Crystal record: FrRbAg2Te2 (P-3m1)

This crystal was modelled from FrKAg2Te2 (P-3m1; itself a constructed crystal) by replacing K by Rb.

Method
We optimised the atoms and lattice with plane-wave HSE06 in our DFT code, keeping the symmetry. We then ran LDA+SOC (VASP) on the result. For comparison we relaxed it with r2SCAN (our DFT code) and r2SCAN+SOC (our DFT code).

Computing times, on virtual CPUs of a shared AMD EPYC server
Method | k-points | One run
HSE06 (our DFT code) | 6×6×3 | 49 s on 4 CPUs
r2SCAN (our DFT code) | 6×6×3 | 40 s on 1 CPU
LDA+SOC (VASP) | 6×6×3 | not given
MVS (VASP) | 6×6×3 | not given
r2SCAN+SOC (our DFT code) | 6×6×3 | 66 s on 1 CPU
r2SCANh (VASP) | 3×3×2 | not given
One run is the wall time to compute the 6-atom cell from scratch, at fixed geometry with those k-points, plus any analysis of its bands, orbitals and charges, which differs between methods. Semilocal runs correct the energies, forces and stresses of r2SCANh (VASP) for a coarse k-mesh, and a single run's time leaves them out.

Structure
data_FrRbAg2Te2
_symmetry_space_group_name_H-M 'P-3m1'
_symmetry_Int_Tables_number 164
_cell_length_a 4.848
_cell_length_b 4.848
_cell_length_c 10.998
_cell_angle_alpha 90
_cell_angle_beta 90
_cell_angle_gamma 120
loop_
_atom_site_label
_atom_site_fract_x
_atom_site_fract_y
_atom_site_fract_z
Rb1 0 0 0.5
Ag1 0.3333 0.6667 0.2643
Te1 0.6667 0.3333 0.2633
Fr1 0 0 0

Properties
Property | HSE06 | r2SCAN | r2SCAN+SOC | LDA+SOC
Band gap (eV) | 1.20 | 0.83 | 0.68 | 0.05
Formation energy (eV/atom) | −0.753 | −0.757 | −0.754 | n/a
Volume per atom (Å³) | 37.32 | 36.80 | 36.76 | n/a
Harmonic-mean electron mass (m_e) | n/a | 0.104 | 0.099 | n/a
Harmonic-mean hole mass (m_e) | n/a | 0.18 | 0.14 | n/a
Highest TO phonon at Γ (cm⁻¹) | 127 | 128 | n/a | n/a

In HSE06 the gap is direct. MVS in the program VASP disagrees on the band gap, giving 1.59 eV.

Stability
At 0 K, HSE06 finds no imaginary vibration at the zone centre.